Relaxed structures from a DFT study of B in place of Al at the 180° domain wall on (21-30) in wurtzite AlN

They can include metastable forms and reference structures, such as a clean host or a free molecule. Learned potentials proposed many of the starting structures, and made any amorphous part.

The defect with the wall at one place (Al107BN108), relaxed in r2SCAN+rVV10:
216
Lattice="10.0516 0 0 0 8.0474 0 -0.0002 2.8696 26.946" pbc="T T T"
N 2.689 0.238 0.362
Al 4.592 0.249 0.366
N 7.717 0.236 0.357
Al 9.621 0.249 0.356
N 0.174 1.942 0.694
Al 2.079 1.93 0.699
N 5.203 1.941 0.698
Al 7.107 1.928 0.698
N 2.685 5.418 1.368
Al 4.595 5.42 1.375
N 7.711 5.416 1.366
Al 9.622 5.419 1.371
N 0.189 7.135 1.663
Al 2.067 7.128 1.659
N 5.216 7.134 1.668
Al 7.094 7.127 1.658
N 2.699 2.538 2.337
Al 4.582 2.536 2.332
N 7.725 2.537 2.336
Al 9.607 2.535 2.33
N 0.186 4.255 2.668
Al 2.07 4.259 2.663
N 5.213 4.254 2.67
Al 7.096 4.259 2.662
N 2.692 7.708 3.328
Al 4.584 7.711 3.333
N 7.719 7.708 3.327
Al 9.61 7.71 3.331
N 0.18 1.387 3.665
Al 2.073 1.385 3.667
N 5.206 1.387 3.666
Al 7.098 1.384 3.666
N 2.694 4.83 4.329
Al 4.584 4.83 4.332
N 7.72 4.83 4.328
Al 9.61 4.83 4.332
N 0.18 6.557 4.659
Al 2.074 6.557 4.658
N 5.206 6.557 4.659
Al 7.1 6.557 4.658
N 2.693 1.958 5.33
Al 4.587 1.957 5.33
N 7.719 1.957 5.329
Al 9.613 1.957 5.331
N 0.181 3.685 5.661
Al 2.071 3.684 5.657
N 5.207 3.684 5.66
Al 7.097 3.684 5.656
N 2.693 7.127 6.323
Al 4.586 7.13 6.322
N 7.719 7.126 6.323
Al 9.611 7.13 6.324
N 0.18 0.807 6.662
Al 2.071 0.804 6.655
N 5.205 0.806 6.66
Al 7.096 0.803 6.655
N 2.699 4.26 7.32
Al 4.582 4.255 7.326
N 7.725 4.26 7.319
Al 9.608 4.255 7.328
N 0.185 5.977 7.657
Al 2.068 5.979 7.658
N 5.212 5.976 7.652
Al 7.095 5.978 7.658
N 2.701 1.382 8.32
Al 4.579 1.387 8.328
N 7.728 1.38 8.319
Al 9.605 1.387 8.331
N 0.169 3.099 8.627
Al 2.08 3.096 8.615
N 5.198 3.097 8.62
Al 7.109 3.095 8.614
N 2.688 6.574 9.293
Al 4.592 6.585 9.29
N 7.716 6.57 9.295
Al 9.621 6.583 9.299
N 0.175 8.278 9.631
Al 2.078 8.267 9.622
N 5.204 8.277 9.624
Al 7.107 8.265 9.621
Al 0.274 3.698 10.383
N 2.176 3.686 10.371
Al 5.3 3.696 10.373
N 7.204 3.684 10.37
Al 2.785 5.379 10.709
N 4.691 5.39 10.705
Al 7.813 5.376 10.712
N 9.717 5.391 10.723
Al 0.273 8.868 11.388
N 2.182 8.865 11.374
Al 5.298 8.866 11.38
N 7.209 8.863 11.374
Al 2.8 2.528 11.667
N 4.677 2.533 11.673
Al 7.827 2.526 11.668
N 9.704 2.536 11.688
N 2.165 5.986 12.346
Al 5.312 5.984 12.34
Al 0.283 5.984 12.366
N 7.196 5.985 12.35
Al 2.795 7.707 12.67
N 4.679 7.702 12.674
Al 7.824 7.708 12.673
N 9.706 7.709 12.689
N 2.174 3.109 13.334
Al 5.308 3.11 13.336
N 7.198 3.107 13.333
Al 0.285 3.114 13.355
Al 2.793 4.831 13.674
N 4.687 4.833 13.669
Al 7.819 4.828 13.681
N 9.711 4.83 13.714
N 2.171 8.281 14.332
Al 5.309 8.279 14.335
N 7.199 8.281 14.337
Al 0.281 8.291 14.354
Al 2.792 1.959 14.663
N 4.687 1.958 14.661
Al 7.818 1.963 14.666
N 9.711 1.981 14.696
N 2.166 5.408 15.327
Al 5.3 5.395 15.337
N 7.204 5.391 15.344
Al 0.283 5.403 15.388
Al 2.796 7.128 15.653
N 4.688 7.125 15.654
Al 7.816 7.125 15.659
N 9.701 7.126 15.657
N 2.165 2.523 16.323
Al 5.301 2.54 16.323
N 7.206 2.544 16.327
Al 0.282 2.543 16.374
Al 2.728 4.258 16.671
N 4.635 4.254 16.658
Al 7.852 4.262 16.687
N 9.777 4.306 16.842
Al 0.283 7.644 17.319
N 2.166 7.699 17.306
Al 5.3 7.69 17.32
N 7.201 7.688 17.325
Al 2.796 9.417 17.64
N 4.69 9.42 17.639
Al 7.815 9.417 17.643
N 9.703 9.379 17.647
B 0.273 4.821 18.301
N 1.958 4.827 18.302
Al 5.284 4.828 18.301
N 7.158 4.83 18.301
N 9.776 6.349 18.593
Al 2.728 6.524 18.628
N 4.635 6.537 18.63
Al 7.852 6.511 18.623
Al 0.285 10.038 19.26
N 2.166 10 19.289
Al 5.3 10.017 19.294
N 7.203 10.025 19.295
N 9.777 3.802 19.467
Al 2.73 3.694 19.603
N 4.635 3.686 19.613
Al 7.852 3.705 19.59
Al 0.281 7.094 20.251
N 2.164 7.129 20.29
Al 5.301 7.124 20.273
N 7.205 7.126 20.266
Al 2.793 8.851 20.611
N 4.687 8.851 20.612
Al 7.817 8.853 20.605
N 9.711 8.851 20.572
Al 0.284 4.284 21.217
N 2.166 4.263 21.277
Al 5.3 4.253 21.263
N 7.203 4.255 21.255
Al 2.796 5.981 21.61
N 4.688 5.979 21.609
Al 7.815 5.981 21.605
N 9.702 5.987 21.603
Al 0.28 9.422 22.247
N 2.172 9.428 22.271
Al 5.305 9.425 22.274
N 7.199 9.425 22.269
N 9.712 3.113 22.545
Al 2.793 3.108 22.592
N 4.686 3.107 22.597
Al 7.82 3.107 22.582
Al 0.281 6.556 23.258
N 2.173 6.553 23.269
Al 5.306 6.553 23.268
N 7.196 6.551 23.266
Al 2.794 8.276 23.596
N 4.685 8.277 23.603
Al 7.822 8.274 23.594
N 9.712 8.282 23.59
Al 0.281 3.678 24.233
N 7.195 3.683 24.248
N 2.164 3.683 24.253
Al 5.31 3.678 24.261
Al 2.797 5.4 24.598
N 4.68 5.397 24.595
Al 7.824 5.4 24.594
N 9.706 5.398 24.584
Al 0.286 8.86 25.259
N 2.163 8.853 25.26
Al 5.312 8.858 25.269
N 7.189 8.851 25.258
Al 7.809 10.566 25.545
N 9.719 10.572 25.541
Al 2.782 10.568 25.55
N 4.694 10.569 25.559
Al 0.273 6.006 26.223
N 2.177 5.996 26.231
Al 5.3 6.007 26.23
N 7.204 5.994 26.229
Al 2.786 7.689 26.56
N 4.69 7.7 26.566
Al 7.812 7.688 26.558
N 9.715 7.701 26.558

The defect with the wall at one place (Al107BN108), relaxed in r2SCAN+rVV10:
216
Lattice="10.0516 0 0 0 8.0474 0 -0.0002 2.8696 26.946" pbc="T T T"
N 2.687 0.237 0.383
Al 4.591 0.25 0.386
N 7.715 0.24 0.383
Al 9.617 0.251 0.395
N 0.175 1.945 0.736
Al 2.079 1.93 0.725
N 5.2 1.943 0.717
Al 7.106 1.932 0.722
N 2.682 5.417 1.387
Al 4.593 5.42 1.393
N 7.709 5.419 1.387
Al 9.618 5.421 1.401
N 0.187 7.136 1.7
Al 2.064 7.127 1.681
N 5.214 7.133 1.685
Al 7.091 7.128 1.68
N 2.695 2.538 2.363
Al 4.579 2.537 2.352
N 7.726 2.539 2.359
Al 9.608 2.537 2.379
N 0.185 4.263 2.702
Al 2.067 4.262 2.686
N 5.211 4.255 2.687
Al 7.096 4.261 2.683
N 2.693 7.708 3.346
Al 4.583 7.711 3.349
N 7.717 7.71 3.346
Al 9.606 7.715 3.367
N 0.18 1.384 3.727
Al 2.072 1.381 3.693
N 5.204 1.386 3.682
Al 7.097 1.384 3.686
N 2.692 4.835 4.35
Al 4.582 4.833 4.348
N 7.72 4.835 4.345
Al 9.61 4.845 4.366
N 0.18 6.582 4.709
Al 2.073 6.564 4.679
N 5.204 6.559 4.674
Al 7.099 6.56 4.676
Al 4.591 1.948 5.349
N 7.725 1.962 5.339
N 2.687 1.945 5.357
Al 9.608 1.956 5.401
N 0.189 3.679 5.67
Al 2.075 3.678 5.672
N 5.203 3.678 5.667
Al 7.095 3.681 5.666
N 2.685 7.145 6.34
Al 4.589 7.141 6.335
N 7.726 7.123 6.336
Al 9.609 7.144 6.387
Al 2.038 0.816 6.7
N 5.255 0.807 6.671
Al 7.162 0.811 6.683
N 0.113 0.86 6.855
N 2.69 4.241 7.338
Al 4.591 4.243 7.332
Al 9.607 4.198 7.331
N 7.724 4.252 7.319
N 0.188 5.932 7.66
Al 2.076 5.97 7.656
N 5.201 5.973 7.652
Al 7.094 5.971 7.652
N 2.733 1.383 8.314
Al 4.606 1.381 8.313
N 7.932 1.381 8.314
B 9.616 1.374 8.313
N 0.115 2.903 8.605
Al 2.038 3.064 8.636
N 5.256 3.09 8.643
Al 7.163 3.078 8.641
N 2.688 6.578 9.308
Al 4.59 6.57 9.307
N 7.724 6.553 9.302
Al 9.606 6.591 9.273
N 0.114 8.402 9.479
Al 2.039 8.305 9.603
N 5.256 8.286 9.625
Al 7.161 8.294 9.616
Al 9.61 3.647 10.264
N 2.686 3.679 10.279
Al 4.59 3.677 10.286
N 7.727 3.683 10.303
N 0.18 5.404 10.585
Al 2.074 5.407 10.617
N 5.203 5.404 10.625
Al 7.098 5.404 10.624
Al 9.608 8.884 11.229
N 2.688 8.855 11.268
Al 4.591 8.854 11.276
N 7.725 8.864 11.29
N 0.188 2.541 11.616
Al 2.076 2.534 11.617
N 5.202 2.532 11.622
Al 7.095 2.534 11.624
N 2.692 5.978 12.282
Al 4.585 5.979 12.287
N 7.719 5.981 12.284
Al 9.611 5.975 12.26
N 0.179 7.714 12.558
Al 2.071 7.707 12.595
N 5.205 7.707 12.61
Al 7.097 7.708 12.605
N 2.694 3.104 13.278
Al 4.585 3.107 13.281
N 7.718 3.106 13.282
Al 9.609 3.109 13.271
N 0.178 4.835 13.602
Al 2.069 4.828 13.606
N 5.206 4.83 13.616
Al 7.096 4.83 13.61
Al 9.61 8.279 14.246
N 2.696 8.283 14.261
Al 4.581 8.279 14.274
N 7.727 8.284 14.266
N 0.185 1.951 14.597
Al 2.066 1.953 14.607
N 5.211 1.951 14.608
Al 7.094 1.953 14.611
N 2.702 5.404 15.27
Al 4.579 5.412 15.282
N 7.728 5.407 15.273
Al 9.604 5.413 15.272
N 0.172 7.126 15.554
Al 2.082 7.119 15.558
N 5.196 7.122 15.572
Al 7.109 7.121 15.563
N 2.687 2.547 16.242
N 7.714 2.549 16.244
Al 4.591 2.56 16.243
Al 9.617 2.559 16.236
Al 2.079 4.242 16.571
Al 7.105 4.243 16.573
N 0.176 4.254 16.571
N 5.202 4.253 16.579
Al 0.271 7.719 17.315
N 2.174 7.706 17.316
Al 5.299 7.719 17.325
N 7.202 7.709 17.32
Al 2.784 9.398 17.657
N 4.688 9.412 17.657
Al 7.813 9.401 17.658
N 9.717 9.412 17.653
Al 0.27 4.842 18.33
N 2.18 4.839 18.325
Al 5.296 4.843 18.334
N 7.207 4.841 18.327
Al 2.797 6.55 18.616
N 4.675 6.557 18.627
Al 7.825 6.551 18.618
N 9.702 6.558 18.622
Al 0.284 10.006 19.289
N 2.167 10.007 19.295
Al 5.31 10.007 19.291
N 7.193 10.008 19.295
Al 2.795 3.682 19.621
N 4.679 3.677 19.629
Al 7.822 3.682 19.622
N 9.705 3.678 19.627
Al 0.282 7.133 20.29
N 2.173 7.131 20.285
Al 5.307 7.134 20.292
N 7.199 7.131 20.287
Al 2.793 8.854 20.625
N 4.685 8.858 20.625
Al 7.819 8.855 20.626
N 9.711 8.858 20.624
Al 0.281 4.253 21.291
N 2.171 4.253 21.287
Al 5.307 4.253 21.291
N 7.197 4.253 21.288
Al 2.791 5.98 21.616
N 4.685 5.98 21.618
Al 7.817 5.98 21.617
N 9.711 5.98 21.618
Al 0.279 9.428 22.29
N 2.172 9.428 22.288
Al 5.304 9.428 22.289
N 7.198 9.428 22.289
Al 2.794 3.107 22.615
N 4.685 3.107 22.619
Al 7.82 3.107 22.616
N 9.71 3.108 22.62
N 2.172 6.55 23.282
Al 0.28 6.553 23.283
Al 5.306 6.553 23.281
N 7.198 6.55 23.282
Al 2.795 8.274 23.613
N 4.686 8.277 23.619
Al 7.821 8.274 23.614
N 9.711 8.277 23.621
Al 0.283 3.679 24.287
N 2.166 3.683 24.277
Al 5.309 3.678 24.285
N 7.192 3.683 24.278
Al 2.796 5.401 24.617
N 4.679 5.4 24.611
Al 7.823 5.402 24.617
N 9.706 5.4 24.616
Al 0.286 8.858 25.289
N 2.163 8.851 25.278
Al 5.312 8.858 25.287
N 7.19 8.852 25.279
Al 2.783 10.565 25.573
N 4.693 10.568 25.579
Al 7.811 10.566 25.574
N 9.722 10.569 25.585
Al 5.299 6.008 26.248
Al 0.27 6.006 26.258
N 2.175 5.993 26.253
N 7.203 5.997 26.251
Al 2.784 7.688 26.58
N 4.687 7.7 26.583
Al 7.813 7.69 26.581
N 9.716 7.702 26.59

The defect with the wall at one place (Al107BN108), relaxed in r2SCAN+rVV10:
216
Lattice="10.0516 0 0 0 8.0474 0 -0.0002 2.8696 26.946" pbc="T T T"
N 2.688 0.237 0.371
Al 4.591 0.249 0.376
N 7.714 0.237 0.37
Al 9.617 0.249 0.376
N 0.173 1.943 0.707
Al 2.078 1.93 0.709
N 5.2 1.942 0.706
Al 7.104 1.93 0.708
N 2.682 5.417 1.377
Al 4.593 5.42 1.384
N 7.708 5.417 1.377
Al 9.619 5.419 1.386
N 0.187 7.134 1.68
Al 2.064 7.128 1.67
N 5.213 7.134 1.678
Al 7.09 7.128 1.669
N 2.696 2.538 2.346
Al 4.578 2.537 2.341
N 7.722 2.538 2.345
Al 9.604 2.537 2.343
N 0.183 4.255 2.684
Al 2.067 4.259 2.674
N 5.209 4.255 2.679
Al 7.093 4.259 2.673
N 2.689 7.709 3.338
Al 4.58 7.712 3.342
N 7.715 7.709 3.337
Al 9.606 7.711 3.345
N 0.176 1.389 3.68
Al 2.069 1.385 3.677
N 5.203 1.388 3.675
Al 7.095 1.385 3.675
N 2.689 4.83 4.34
Al 4.58 4.83 4.342
N 7.716 4.83 4.339
Al 9.607 4.83 4.349
N 0.176 6.558 4.671
Al 2.07 6.558 4.668
N 5.203 6.557 4.666
Al 7.096 6.557 4.666
N 2.689 1.959 5.34
Al 4.582 1.959 5.339
N 7.715 1.959 5.338
Al 9.608 1.959 5.345
N 0.176 3.686 5.685
Al 2.066 3.685 5.67
N 5.202 3.685 5.67
Al 7.094 3.685 5.668
N 2.689 7.128 6.331
Al 4.58 7.131 6.328
N 7.715 7.127 6.329
Al 9.607 7.131 6.335
N 0.176 0.808 6.676
Al 2.067 0.805 6.665
N 5.199 0.807 6.667
Al 7.09 0.803 6.66
N 2.691 4.26 7.334
Al 4.577 4.255 7.337
N 7.722 4.261 7.331
Al 9.605 4.257 7.357
N 0.182 5.984 7.67
Al 2.064 5.981 7.667
N 5.207 5.978 7.656
Al 7.09 5.979 7.663
N 2.694 1.383 8.331
Al 4.573 1.389 8.336
N 7.724 1.379 8.319
Al 9.598 1.389 8.343
Al 2.067 3.096 8.629
N 5.199 3.096 8.628
Al 7.108 3.09 8.622
N 0.153 3.096 8.669
N 2.687 6.581 9.297
Al 4.594 6.591 9.292
N 7.71 6.573 9.298
Al 9.615 6.596 9.309
Al 2.066 8.271 9.634
N 5.207 8.282 9.63
Al 7.108 8.269 9.625
N 0.158 8.299 9.664
Al 0.282 3.688 10.44
N 2.175 3.688 10.376
Al 5.296 3.683 10.384
N 7.214 3.663 10.383
Al 2.794 5.375 10.7
N 4.699 5.385 10.695
Al 7.81 5.366 10.701
N 9.708 5.38 10.7
Al 0.279 8.88 11.436
N 2.179 8.858 11.383
Al 5.298 8.876 11.382
N 7.226 8.876 11.374
Al 2.742 2.53 11.689
N 4.633 2.531 11.681
Al 7.865 2.532 11.7
N 9.774 2.582 11.867
Al 0.292 5.924 12.334
N 2.167 5.981 12.329
Al 5.31 5.969 12.335
N 7.201 5.967 12.345
Al 2.806 7.694 12.66
N 4.691 7.693 12.663
Al 7.823 7.692 12.658
N 9.704 7.65 12.672
B 0.284 3.103 13.331
N 1.964 3.106 13.325
Al 5.293 3.108 13.325
N 7.165 3.107 13.319
N 9.783 4.627 13.616
N 4.64 4.816 13.649
Al 7.859 4.787 13.644
Al 2.733 4.802 13.651
Al 0.291 8.312 14.287
N 2.172 8.274 14.313
Al 5.308 8.291 14.319
N 7.209 8.299 14.315
N 9.784 2.078 14.489
Al 2.733 1.969 14.625
N 4.641 1.961 14.633
Al 7.856 1.98 14.61
Al 0.286 5.37 15.274
N 2.169 5.406 15.313
Al 5.306 5.4 15.293
N 7.21 5.402 15.286
Al 2.798 7.127 15.634
N 4.693 7.126 15.634
Al 7.822 7.129 15.625
N 9.715 7.126 15.595
Al 0.288 2.56 16.241
N 2.171 2.538 16.301
Al 5.305 2.529 16.285
N 7.208 2.53 16.276
Al 2.801 4.257 16.633
N 4.693 4.255 16.63
Al 7.82 4.257 16.626
N 9.707 4.264 16.625
Al 0.285 7.699 17.268
N 2.175 7.704 17.292
Al 5.312 7.702 17.293
N 7.203 7.701 17.288
Al 2.796 9.43 17.618
N 4.691 9.429 17.619
Al 7.822 9.429 17.608
N 9.716 9.435 17.57
Al 0.285 4.832 18.281
N 2.176 4.831 18.291
Al 5.31 4.83 18.29
N 7.2 4.83 18.286
Al 2.796 6.556 18.621
N 4.688 6.555 18.622
Al 7.824 6.555 18.618
N 9.715 6.56 18.609
Al 0.281 10.002 19.254
N 2.173 10.002 19.279
Al 5.311 10.002 19.281
N 7.204 10.001 19.274
Al 2.796 3.679 19.615
N 4.688 3.679 19.616
Al 7.823 3.68 19.611
N 9.714 3.679 19.606
Al 0.284 7.131 20.273
N 2.175 7.129 20.281
Al 5.309 7.129 20.282
N 7.201 7.129 20.279
Al 2.795 8.855 20.611
N 4.688 8.855 20.613
Al 7.822 8.854 20.607
N 9.714 8.858 20.597
Al 0.282 4.252 21.27
N 2.174 4.254 21.276
Al 5.308 4.253 21.277
N 7.2 4.253 21.273
Al 2.795 5.979 21.61
N 4.687 5.979 21.61
Al 7.821 5.979 21.608
N 9.713 5.979 21.603
Al 0.28 9.428 22.267
N 2.174 9.427 22.274
Al 5.307 9.427 22.277
N 7.201 9.427 22.272
Al 2.796 3.106 22.603
N 4.687 3.107 22.607
Al 7.822 3.106 22.601
N 9.712 3.107 22.602
N 2.173 6.55 23.271
N 7.2 6.55 23.27
Al 0.281 6.553 23.267
Al 5.307 6.553 23.271
Al 2.795 8.274 23.601
N 4.687 8.277 23.607
Al 7.822 8.274 23.599
N 9.713 8.278 23.601
Al 0.283 3.678 24.269
N 2.167 3.683 24.265
Al 5.309 3.678 24.272
N 7.193 3.683 24.264
Al 2.798 5.401 24.605
N 4.68 5.399 24.6
Al 7.824 5.401 24.604
N 9.706 5.4 24.598
Al 0.286 8.857 25.272
N 2.163 8.851 25.265
Al 5.312 8.858 25.275
N 7.19 8.851 25.265
Al 2.783 10.565 25.56
N 4.694 10.568 25.568
Al 7.81 10.565 25.559
N 9.72 10.568 25.567
Al 0.272 6.008 26.237
N 2.176 5.995 26.239
Al 5.298 6.008 26.238
N 7.203 5.995 26.239
Al 2.785 7.689 26.569
N 4.688 7.701 26.574
Al 7.812 7.689 26.568
N 9.715 7.701 26.573

The defect with the wall at one place (Al107BN108), relaxed in r2SCAN+rVV10:
216
Lattice="10.0516 0 0 0 8.0474 0 -0.0002 2.8696 26.946" pbc="T T T"
N 2.689 0.237 0.371
Al 4.592 0.248 0.376
N 7.715 0.236 0.371
Al 9.619 0.248 0.376
N 0.175 1.943 0.706
Al 2.079 1.93 0.707
N 5.202 1.942 0.706
Al 7.106 1.93 0.708
N 2.684 5.417 1.377
Al 4.595 5.419 1.385
N 7.71 5.416 1.378
Al 9.621 5.419 1.386
N 0.189 7.134 1.68
Al 2.066 7.128 1.67
N 5.215 7.133 1.679
Al 7.092 7.127 1.67
N 2.698 2.539 2.345
Al 4.581 2.537 2.34
N 7.724 2.538 2.345
Al 9.606 2.537 2.342
N 0.185 4.255 2.685
Al 2.069 4.26 2.675
N 5.212 4.255 2.682
Al 7.096 4.259 2.676
N 2.692 7.709 3.338
Al 4.583 7.711 3.343
N 7.718 7.708 3.339
Al 9.609 7.711 3.345
N 0.18 1.389 3.676
Al 2.072 1.385 3.674
N 5.206 1.388 3.673
Al 7.098 1.385 3.674
N 2.693 4.831 4.34
Al 4.584 4.83 4.345
N 7.719 4.829 4.344
Al 9.609 4.831 4.35
N 0.179 6.559 4.672
Al 2.073 6.558 4.668
N 5.206 6.557 4.669
Al 7.099 6.557 4.669
N 2.693 1.96 5.335
Al 4.585 1.958 5.335
N 7.72 1.958 5.335
Al 9.611 1.96 5.34
N 0.179 3.685 5.685
Al 2.071 3.685 5.671
N 5.207 3.682 5.673
Al 7.1 3.682 5.676
N 2.693 7.132 6.331
Al 4.586 7.13 6.334
N 7.718 7.13 6.335
Al 9.612 7.132 6.338
N 0.181 0.812 6.671
Al 2.071 0.811 6.662
N 5.204 0.81 6.664
Al 7.094 0.809 6.66
N 2.694 4.256 7.332
Al 4.588 4.254 7.335
N 7.719 4.251 7.341
Al 9.611 4.259 7.353
N 0.18 5.989 7.673
Al 2.071 5.982 7.659
N 5.205 5.98 7.663
Al 7.096 5.977 7.662
N 2.698 1.387 8.324
Al 4.583 1.379 8.332
N 7.722 1.383 8.319
Al 9.603 1.387 8.334
N 0.184 3.099 8.686
Al 2.064 3.104 8.658
N 5.215 3.099 8.668
Al 7.103 3.098 8.678
N 7.726 6.549 9.327
N 2.704 6.569 9.319
Al 4.584 6.56 9.333
Al 9.601 6.574 9.341
Al 2.066 8.277 9.621
N 5.204 8.269 9.624
Al 7.112 8.267 9.617
N 0.15 8.296 9.653
N 2.668 3.708 10.289
Al 4.567 3.701 10.298
N 7.757 3.674 10.313
Al 9.661 3.704 10.353
N 0.182 5.41 10.616
Al 2.077 5.405 10.611
N 5.211 5.386 10.619
Al 7.117 5.369 10.622
Al 0.274 8.889 11.422
N 2.166 8.856 11.372
Al 5.295 8.88 11.371
N 7.215 8.871 11.368
Al 2.705 2.519 11.714
N 4.626 2.505 11.712
Al 7.85 2.503 11.743
N 9.785 2.579 11.886
Al 0.276 5.934 12.379
N 2.179 5.991 12.362
Al 5.292 5.975 12.375
N 7.215 5.97 12.375
Al 2.806 7.694 12.652
N 4.684 7.695 12.657
Al 7.822 7.686 12.653
N 9.696 7.659 12.664
B 0.281 3.099 13.32
N 1.951 3.114 13.326
Al 5.287 3.106 13.319
N 7.153 3.11 13.326
N 9.77 4.625 13.615
Al 2.734 4.805 13.647
Al 7.857 4.787 13.641
N 4.631 4.808 13.653
Al 0.288 8.317 14.282
N 2.169 8.28 14.308
Al 5.304 8.296 14.315
N 7.205 8.301 14.311
N 9.778 2.078 14.493
Al 2.732 1.972 14.627
N 4.638 1.963 14.637
Al 7.852 1.979 14.616
Al 0.283 5.368 15.277
N 2.165 5.404 15.314
Al 5.304 5.397 15.297
N 7.207 5.399 15.288
Al 2.793 7.128 15.628
N 4.689 7.126 15.629
Al 7.817 7.128 15.621
N 9.713 7.126 15.589
Al 0.285 2.559 16.241
N 2.167 2.54 16.301
Al 5.301 2.529 16.287
N 7.204 2.53 16.28
Al 2.797 4.258 16.633
N 4.69 4.255 16.632
Al 7.816 4.257 16.628
N 9.703 4.263 16.627
Al 0.282 7.698 17.265
N 2.173 7.704 17.288
Al 5.308 7.701 17.29
N 7.2 7.7 17.286
Al 2.793 9.429 17.617
N 4.688 9.428 17.62
Al 7.82 9.428 17.609
N 9.713 9.434 17.57
Al 0.283 4.832 18.282
N 2.174 4.831 18.292
Al 5.308 4.83 18.291
N 7.197 4.83 18.288
Al 2.794 6.557 18.619
N 4.686 6.555 18.621
Al 7.821 6.555 18.616
N 9.713 6.56 18.608
Al 0.279 10.002 19.254
N 2.171 10.001 19.278
Al 5.309 10.002 19.281
N 7.202 10.001 19.275
Al 2.794 3.678 19.615
N 4.686 3.678 19.617
Al 7.821 3.679 19.612
N 9.712 3.678 19.607
Al 0.282 7.13 20.272
N 2.173 7.129 20.28
Al 5.307 7.129 20.281
N 7.199 7.128 20.278
Al 2.793 8.855 20.61
N 4.686 8.855 20.613
Al 7.821 8.854 20.608
N 9.713 8.858 20.597
Al 0.281 4.252 21.27
N 2.172 4.253 21.276
Al 5.307 4.253 21.277
N 7.199 4.253 21.274
Al 2.794 5.979 21.608
N 4.686 5.979 21.61
Al 7.82 5.979 21.607
N 9.712 5.979 21.603
Al 0.279 9.428 22.267
N 2.173 9.427 22.274
Al 5.306 9.427 22.277
N 7.2 9.427 22.273
Al 2.795 3.106 22.603
N 4.686 3.106 22.607
Al 7.822 3.106 22.602
N 9.712 3.107 22.602
N 2.173 6.55 23.27
N 7.199 6.549 23.27
Al 0.281 6.552 23.266
Al 5.307 6.552 23.27
Al 2.795 8.274 23.601
N 4.687 8.276 23.607
Al 7.822 8.274 23.6
N 9.713 8.277 23.601
Al 0.284 3.678 24.269
N 2.167 3.682 24.265
Al 5.31 3.678 24.272
N 7.193 3.682 24.264
Al 2.798 5.401 24.604
N 4.681 5.399 24.6
Al 7.824 5.401 24.604
N 9.707 5.399 24.597
Al 0.286 8.857 25.272
N 2.164 8.851 25.266
Al 5.313 8.857 25.275
N 7.191 8.851 25.265
Al 2.784 10.565 25.561
N 4.695 10.567 25.568
Al 7.81 10.565 25.56
N 9.721 10.568 25.567
Al 0.273 6.008 26.236
N 2.177 5.995 26.238
Al 5.3 6.008 26.237
N 7.204 5.995 26.238
Al 2.786 7.689 26.569
N 4.689 7.7 26.574
Al 7.812 7.689 26.57
N 9.716 7.701 26.573
